Relaxed crystal structures

Cu2HgSiSeS3 (Pmn21), relaxed in r2SCAN+rVV10:
{"group": "Pmn2_1", "cell": {"a": 7.675, "b": 6.457, "c": 6.363}, "sites": [["Cu", "4b", 0.2643, 0.3336, 0], ["Hg", "2a", 0, 0.8419, 0.996], ["Si", "2a", 0, 0.1772, 0.4739], ["Se", "2a", 0, 0.2157, 0.8309], ["S", "2a", 0, 0.8537, 0.3959], ["S", "4b", 0.2223, 0.3408, 0.3533]]}
